Relaxed point defects in PbMgB2O6 (R-3)

Each is one defect in a periodic cell, named by the atoms that it adds and removes. Nearby atoms may have rearranged, and its site needn't be the most stable one. Unless it was free, the lattice is the bulk crystal's, which may come from another functional.

Si in place of one B atom (B15Mg8O48Pb8Si, charge +1), loosely relaxed in r2SCAN:
80
Lattice="4.7988 -8.3118 0 -4.7988 -8.3118 0 -4.7988 -2.7706 -10.1734" pbc="T T T"
O -4.147 -15.063 -8.914
B -4.802 -13.852 -8.934
O -6.177 -13.811 -8.912
O -1.425 -13.767 -8.887
O -4.079 -12.679 -8.915
O -6.552 -10.965 -8.896
O -6.535 -8.585 -8.859
O -1.621 -8.505 -8.894
B -7.221 -9.773 -8.81
O -3.684 -9.686 -8.848
B -2.315 -9.68 -8.793
O -4.163 -6.644 -8.845
B -4.861 -5.466 -8.784
O -3.845 -18.134 -8.678
O -1.545 -10.886 -8.648
O -4.208 -4.192 -8.622
Mg -4.808 -16.482 -7.596
Mg -2.532 -12.557 -7.589
Mg -7.061 -12.529 -7.589
Mg -4.799 -8.31 -7.599
Si -0.01 -11.108 -7.145
O -0.859 -12.339 -6.483
O -0.658 -9.741 -6.506
O -3.305 -2.879 -6.505
O -3.148 -16.429 -6.362
O -3.085 -14.065 -6.355
O -5.48 -12.261 -6.352
O -3.4 -11.138 -6.361
O -5.428 -9.869 -6.379
O -3.137 -8.078 -6.377
O -5.836 -6.994 -6.379
O -1.038 -6.93 -6.359
O -3.052 -5.688 -6.357
B -2.409 -15.268 -6.349
B -4.774 -11.077 -6.347
B -2.416 -6.909 -6.348
Pb -0.023 -13.824 -5.105
Pb -2.354 -9.694 -5.108
Pb -2.424 -1.428 -5.111
Pb -0.003 -5.544 -5.031
O -1.381 -16.596 -3.801
O -1.767 -13.685 -3.803
B -2.398 -12.459 -3.801
O -3.773 -12.406 -3.765
O 1.015 -12.407 -3.803
O -1.658 -11.299 -3.8
O -4.134 -9.524 -3.801
O 0.64 -9.54 -3.802
B -4.801 -8.315 -3.828
O -1.37 -8.25 -3.807
B 0.005 -8.318 -3.803
O 0.739 -7.155 -3.767
O -4.085 -7.135 -3.802
O -1.768 -5.375 -3.765
B -2.41 -4.157 -3.801
O -1.665 -2.998 -3.806
Mg -2.404 -15.248 -2.581
Mg -4.789 -11.078 -2.579
Mg 0 -11.08 -2.574
Mg -2.407 -6.919 -2.581
O -0.779 -14.986 -1.3
B -0.014 -13.829 -1.281
O -0.648 -12.615 -1.302
O 1.659 -10.87 -1.299
O -1.01 -9.753 -1.305
B -2.376 -9.692 -1.276
B 2.395 -9.716 -1.273
O -2.998 -8.451 -1.297
O -0.747 -6.695 -1.275
O 1.374 -5.611 -1.272
B 0 -5.539 -1.279
O -0.627 -4.313 -1.276
O -1.019 -1.486 -1.288
O -3.168 -10.814 -1.217
O 1.815 -8.469 -1.22
O -3.445 -5.64 -1.23
Pb -4.791 -8.305 -0.152
Pb 0.002 -8.287 -0.01
Pb -2.377 -4.171 -0.005
Pb 2.371 -4.158 -0.005

Si in place of one B atom (B15Mg8O48Pb8Si, charge -1), loosely relaxed in r2SCAN:
80
Lattice="4.7988 -8.3118 0 -4.7988 -8.3118 0 -4.7988 -2.7706 -10.1734" pbc="T T T"
Pb -4.801 -11.06 -10.171
Pb -2.417 -6.924 -10.169
O -4.134 -15.047 -8.856
O -6.179 -13.819 -8.86
B -4.803 -13.843 -8.886
O -1.412 -13.707 -8.912
O -4.093 -12.663 -8.86
O -6.614 -10.975 -8.909
O -1.586 -8.538 -8.912
O -3.675 -9.687 -8.834
O -6.567 -8.592 -8.842
O -4.172 -6.631 -8.842
B -7.274 -9.781 -8.695
B -2.292 -9.703 -8.692
B -4.849 -5.425 -8.694
O -3.822 -18.136 -8.336
O -1.579 -10.849 -8.333
O -4.213 -4.236 -8.332
Mg -4.785 -16.491 -7.563
Mg -7.103 -12.538 -7.561
Mg -2.523 -12.507 -7.56
Mg -4.803 -8.304 -7.634
Si -0.002 -11.077 -7.197
O -5.827 -6.942 -6.451
B -2.394 -15.23 -6.354
O -3.081 -14.031 -6.356
O -5.505 -12.26 -6.356
O -0.914 -12.248 -6.353
B -4.808 -11.067 -6.352
O -5.471 -9.87 -6.445
O -0.569 -9.702 -6.357
O -3.112 -8.101 -6.445
B -2.408 -6.929 -6.354
O -1.027 -6.935 -6.359
O -3.331 -2.961 -6.353
O -3.145 -16.371 -6.305
O -3.445 -11.144 -6.305
O -3.023 -5.709 -6.308
Pb -0.03 -13.761 -5.136
Pb 2.331 -9.752 -5.133
Pb -2.316 -9.708 -5.129
Pb -0.006 -5.531 -5.047
O -1.384 -16.558 -3.937
O -1.798 -13.663 -3.861
O -4.161 -9.525 -3.933
B -4.804 -8.302 -3.946
O -1.35 -8.225 -3.859
O -4.065 -7.136 -3.941
O -1.665 -3.021 -3.864
O -3.79 -12.402 -3.763
B -2.412 -12.443 -3.794
B 0.013 -8.305 -3.792
O 0.738 -7.131 -3.763
O -1.761 -5.378 -3.765
B -2.415 -4.162 -3.794
O 1.012 -12.433 -3.721
O -1.689 -11.275 -3.725
O 0.666 -9.514 -3.722
Mg -2.401 -15.244 -2.62
Mg -4.791 -11.065 -2.622
Mg -2.419 -6.912 -2.62
Mg -0.005 -11.074 -2.534
O -0.772 -14.887 -1.616
O -2.925 -8.498 -1.606
O -1.117 -1.526 -1.612
B -0.037 -13.793 -1.372
B -2.342 -9.683 -1.37
B 2.367 -9.745 -1.369
O -0.971 -9.792 -1.256
O -0.751 -6.687 -1.276
O 1.368 -5.604 -1.279
B -0.005 -5.533 -1.278
O -0.634 -4.309 -1.286
O -0.625 -12.55 -1.246
O 1.585 -10.876 -1.246
O -3.16 -10.804 -1.214
O 1.808 -8.473 -1.212
O -3.456 -5.631 -1.214
Pb -4.81 -8.301 -0.334
Pb -2.39 -4.159 0

Si in place of one B atom (B15Mg8O48Pb8Si, atomic moments summing to 0.9 μB), loosely relaxed in r2SCAN:
80
Lattice="4.7988 -8.3118 0 -4.7988 -8.3118 0 -4.7988 -2.7706 -10.1734" pbc="T T T"
O -4.137 -15.057 -8.893
B -4.801 -13.85 -8.917
O -6.177 -13.818 -8.894
O -1.413 -13.734 -8.904
O -4.085 -12.674 -8.896
O -6.591 -10.976 -8.903
O -6.561 -8.597 -8.852
O -1.597 -8.531 -8.908
O -4.168 -6.64 -8.85
O -3.675 -9.692 -8.847
B -7.259 -9.785 -8.739
B -2.297 -9.702 -8.74
B -4.849 -5.442 -8.736
O -3.848 -18.156 -8.479
O -1.552 -10.877 -8.485
O -4.205 -4.208 -8.474
Mg -4.792 -16.487 -7.586
Mg -7.085 -12.542 -7.581
Mg -2.523 -12.527 -7.583
Mg -4.8 -8.311 -7.626
Si 0 -11.088 -7.208
B -2.398 -15.251 -6.358
O -3.078 -14.048 -6.36
O -5.492 -12.261 -6.358
O -0.882 -12.293 -6.428
B -4.79 -11.073 -6.356
O -5.449 -9.871 -6.419
O -0.608 -9.718 -6.436
O -3.124 -8.094 -6.417
O -5.828 -6.97 -6.422
B -2.412 -6.924 -6.357
O -1.033 -6.937 -6.362
O -3.314 -2.928 -6.429
O -3.145 -16.401 -6.337
O -3.421 -11.143 -6.338
O -3.037 -5.702 -6.339
Pb -0.028 -13.785 -5.136
Pb -2.327 -9.708 -5.133
Pb -0.003 -5.541 -5.053
Pb -2.445 -1.441 -5.134
O -1.382 -16.586 -3.875
O -4.139 -9.524 -3.874
B -4.801 -8.31 -3.896
O -4.079 -7.133 -3.878
O -1.777 -13.678 -3.83
B -2.402 -12.456 -3.799
O -3.779 -12.409 -3.768
O 1.017 -12.424 -3.762
O -1.673 -11.291 -3.766
O 0.654 -9.527 -3.764
B 0.007 -8.314 -3.798
O -1.363 -8.244 -3.83
O 0.737 -7.144 -3.768
O -1.76 -5.377 -3.768
B -2.409 -4.161 -3.798
O -1.664 -3.008 -3.831
Mg -2.402 -15.254 -2.608
Mg -4.785 -11.073 -2.608
Mg -0.002 -11.081 -2.562
Mg -2.416 -6.916 -2.607
O -0.798 -14.928 -1.455
O -1.069 -1.537 -1.452
O -2.939 -8.467 -1.449
B -0.03 -13.806 -1.325
O -0.635 -12.575 -1.277
O 1.611 -10.884 -1.276
O -0.98 -9.783 -1.282
B -2.348 -9.693 -1.323
B 2.375 -9.745 -1.323
O -0.748 -6.695 -1.28
O 1.371 -5.61 -1.283
B -0.001 -5.541 -1.283
O -0.629 -4.316 -1.287
O -3.161 -10.808 -1.213
O 1.816 -8.482 -1.215
O -3.457 -5.643 -1.216
Pb -4.804 -8.308 -0.282
Pb -0.001 -8.287 -0.006
Pb -2.382 -4.169 -0.002
Pb 2.38 -4.164 -0.001

F in place of one O atom (B16FMg8O47Pb8, charge +1), loosely relaxed in r2SCAN:
80
Lattice="4.7988 -8.3118 0 -4.7988 -8.3118 0 -4.7988 -2.7706 -10.1734" pbc="T T T"
Pb -0.002 -11.078 -10.167
O -3.776 -17.947 -8.865
O -4.144 -15.041 -8.916
O -6.163 -13.783 -8.896
B -4.789 -13.824 -8.912
O -1.37 -13.795 -8.877
O -4.054 -12.662 -8.891
O -6.551 -10.907 -8.873
B -7.196 -9.688 -8.882
B -2.393 -9.685 -8.872
O -3.768 -9.633 -8.878
O -6.463 -8.522 -8.884
O -1.656 -8.517 -8.863
O -4.15 -6.758 -8.877
B -4.792 -5.537 -8.883
O -4.055 -4.371 -8.871
O -1.738 -10.899 -8.836
Mg -4.75 -16.536 -7.725
Mg -7.164 -12.489 -7.656
Mg -2.404 -12.477 -7.651
Mg -4.799 -8.312 -7.649
F -0.576 -9.921 -6.47
O -3.143 -16.415 -6.375
B -2.402 -15.247 -6.367
O -3.037 -14.025 -6.379
O -0.723 -12.254 -6.399
O -5.512 -12.249 -6.388
B 0.093 -11.199 -6.425
B -4.786 -11.084 -6.363
O -3.119 -8.128 -6.35
O -5.822 -7.003 -6.362
B -2.375 -6.957 -6.362
O -1.002 -7.022 -6.383
O -3.025 -5.742 -6.371
O -3.375 -2.836 -6.4
O -3.398 -11.13 -6.346
O -5.411 -9.855 -6.343
Pb -7.17 -9.678 -5.065
Pb -4.797 -5.585 -5.071
Pb 0.002 -5.546 -5.086
Pb -2.561 -9.679 -4.954
O 0.593 -9.555 -3.89
O -1.425 -16.515 -3.763
O -1.768 -13.676 -3.807
B -2.41 -12.461 -3.823
O -3.782 -12.389 -3.802
O 1.009 -12.409 -3.832
O -1.66 -11.294 -3.849
O -1.403 -8.251 -3.823
B -0.02 -8.322 -3.839
O -4.066 -7.168 -3.763
O 0.714 -7.161 -3.796
O -1.772 -5.38 -3.808
B -2.412 -4.16 -3.823
O -1.671 -2.997 -3.807
O -4.264 -9.533 -3.692
B -4.859 -8.288 -3.723
Mg 0 -11.081 -2.545
Mg -2.402 -6.911 -2.515
Mg 2.372 -6.904 -2.515
Mg -0.029 -2.791 -2.495
O -0.745 -15.01 -1.276
B -0.005 -13.847 -1.283
O -0.648 -12.627 -1.306
O -3.138 -10.855 -1.29
O 1.655 -10.857 -1.306
B -2.397 -9.693 -1.279
O -1.021 -9.745 -1.309
B 2.389 -9.691 -1.279
O -3.033 -8.469 -1.277
O 1.749 -8.47 -1.293
O -0.743 -6.699 -1.291
O -3.428 -5.591 -1.29
O 1.372 -5.595 -1.285
B -0.001 -5.541 -1.281
O -0.639 -4.32 -1.29
O -1.035 -1.443 -1.267
Pb -2.396 -12.462 -0.002
Pb -0.003 -8.3 -0.004
Pb -2.39 -4.142 -0.011

F in place of one O atom (B16FMg8O47Pb8, charge -1), loosely relaxed in r2SCAN:
80
Lattice="4.7988 -8.3118 0 -4.7988 -8.3118 0 -4.7988 -2.7706 -10.1734" pbc="T T T"
O -4.059 -12.7 -8.953
O -3.768 -9.601 -8.965
O -3.76 -17.936 -8.92
O -4.143 -15.062 -8.92
B -4.799 -13.849 -8.917
O -1.382 -13.787 -8.88
O -6.543 -10.912 -8.855
O -1.775 -10.926 -8.918
B -7.188 -9.695 -8.89
B -2.398 -9.694 -8.922
O -1.628 -8.55 -8.928
O -6.456 -8.526 -8.883
O -4.18 -6.748 -8.929
B -4.804 -5.529 -8.884
O -6.172 -13.82 -8.849
O -4.077 -4.357 -8.823
Mg -4.767 -16.537 -7.712
Mg -7.167 -12.492 -7.621
Mg -2.435 -12.481 -7.65
Mg -4.803 -8.326 -7.639
F -0.467 -9.946 -6.773
O -3.5 -11.213 -6.607
O -3.19 -8.007 -6.596
B 0.113 -11.205 -6.485
O -3.148 -16.431 -6.415
B -2.419 -15.256 -6.396
O -3.065 -14.046 -6.434
O -0.749 -12.218 -6.356
B -4.816 -11.14 -6.438
O -5.447 -9.887 -6.362
O -5.842 -6.999 -6.391
O -1.041 -7.029 -6.366
B -2.438 -6.923 -6.439
O -3.359 -2.872 -6.384
O -5.605 -12.28 -6.341
O -3.016 -5.653 -6.33
Pb -7.158 -9.679 -5.064
Pb -4.788 -5.605 -5.069
Pb -0.01 -5.564 -5.093
Pb -2.411 -9.705 -5.002
O 0.605 -9.549 -3.898
O -1.397 -16.528 -3.777
O -1.777 -13.775 -3.849
O -3.772 -12.443 -3.807
O 1.017 -12.424 -3.801
O -4.038 -7.188 -3.779
O 0.825 -7.154 -3.843
O -1.756 -5.377 -3.756
B -2.405 -4.167 -3.795
O -1.675 -2.999 -3.77
B -2.38 -12.526 -3.716
B -4.819 -8.336 -3.711
B 0.021 -8.279 -3.736
O -4.241 -9.543 -3.6
O -1.664 -11.428 -3.497
O -1.284 -8.184 -3.5
Mg -2.394 -15.24 -2.556
Mg 0.001 -11.095 -2.535
Mg -2.386 -6.917 -2.511
Mg 0.007 -2.795 -2.536
O -0.723 -15.032 -1.305
B 0.013 -13.868 -1.266
O 1.658 -10.871 -1.306
B 2.389 -9.703 -1.29
O 1.741 -8.489 -1.336
O -3.409 -5.606 -1.285
O 1.394 -5.585 -1.326
B 0.021 -5.529 -1.278
O -0.62 -4.308 -1.29
O -0.611 -12.649 -1.229
O -3.177 -10.836 -1.197
O -1.025 -9.804 -1.208
B -2.397 -9.703 -1.232
O -3.004 -8.465 -1.222
O -0.736 -6.667 -1.226
O -1.041 -1.464 -1.246
Pb -0.002 -8.304 -0.008
Pb -2.377 -4.152 -0.014
Pb 2.4 -4.158 0.001
Pb 0.004 -0.009 -0.002

F in place of one O atom (B16FMg8O47Pb8, atomic moments summing to 0.9 μB), loosely relaxed in r2SCAN:
80
Lattice="4.7988 -8.3118 0 -4.7988 -8.3118 0 -4.7988 -2.7706 -10.1734" pbc="T T T"
Pb -0.001 -11.079 -10.168
Pb -2.4 -6.922 -10.17
O -3.769 -17.938 -8.89
O -4.147 -15.048 -8.919
O -6.169 -13.795 -8.877
B -4.795 -13.832 -8.913
O -1.377 -13.787 -8.875
O -4.058 -12.676 -8.916
O -6.549 -10.906 -8.865
O -1.758 -10.908 -8.875
B -7.192 -9.688 -8.886
B -2.397 -9.686 -8.896
O -3.77 -9.615 -8.916
O -6.458 -8.522 -8.884
O -1.644 -8.529 -8.894
O -4.164 -6.75 -8.896
B -4.799 -5.53 -8.881
O -4.067 -4.361 -8.85
Mg -4.761 -16.537 -7.715
Mg -7.168 -12.486 -7.641
Mg -2.42 -12.472 -7.644
Mg -4.798 -8.313 -7.639
F -0.502 -9.913 -6.634
O -3.452 -11.192 -6.47
B 0.109 -11.189 -6.46
O -3.171 -8.05 -6.466
O -3.144 -16.418 -6.395
B -2.411 -15.246 -6.381
O -3.053 -14.031 -6.406
O -5.569 -12.265 -6.368
O -0.737 -12.219 -6.375
B -4.804 -11.116 -6.399
O -5.425 -9.871 -6.351
O -5.833 -6.995 -6.375
O -1.028 -7.018 -6.376
B -2.412 -6.927 -6.4
O -3.023 -5.682 -6.354
O -3.36 -2.855 -6.391
Pb -7.164 -9.676 -5.065
Pb -4.798 -5.585 -5.067
Pb -0.005 -5.548 -5.088
Pb -2.515 -9.686 -4.969
O 0.593 -9.542 -3.899
O -1.418 -16.515 -3.769
O -1.778 -13.731 -3.823
B -2.394 -12.494 -3.768
O -3.776 -12.412 -3.8
O 1.012 -12.411 -3.815
B -0.004 -8.289 -3.792
O -4.06 -7.169 -3.77
O 0.773 -7.148 -3.816
O -1.765 -5.371 -3.781
B -2.41 -4.157 -3.808
O -1.676 -2.991 -3.787
O -1.648 -11.364 -3.677
B -4.846 -8.303 -3.716
O -1.351 -8.194 -3.671
O -4.263 -9.532 -3.642
Mg -0.004 -11.081 -2.546
Mg -2.396 -6.912 -2.517
Mg 2.384 -6.912 -2.533
Mg -0.015 -2.788 -2.514
O -0.738 -15.017 -1.287
B 0.001 -13.853 -1.277
O -0.636 -12.633 -1.276
O 1.654 -10.861 -1.304
O -1.024 -9.768 -1.263
B -2.398 -9.693 -1.257
B 2.387 -9.694 -1.282
O 1.744 -8.476 -1.311
O -0.74 -6.684 -1.266
O -3.422 -5.594 -1.287
O 1.38 -5.587 -1.301
B 0.007 -5.533 -1.28
O -0.631 -4.311 -1.287
O -1.04 -1.451 -1.254
O -3.157 -10.843 -1.247
O -3.022 -8.463 -1.249
Pb -0.005 -8.297 -0.007
Pb -2.384 -4.145 -0.009
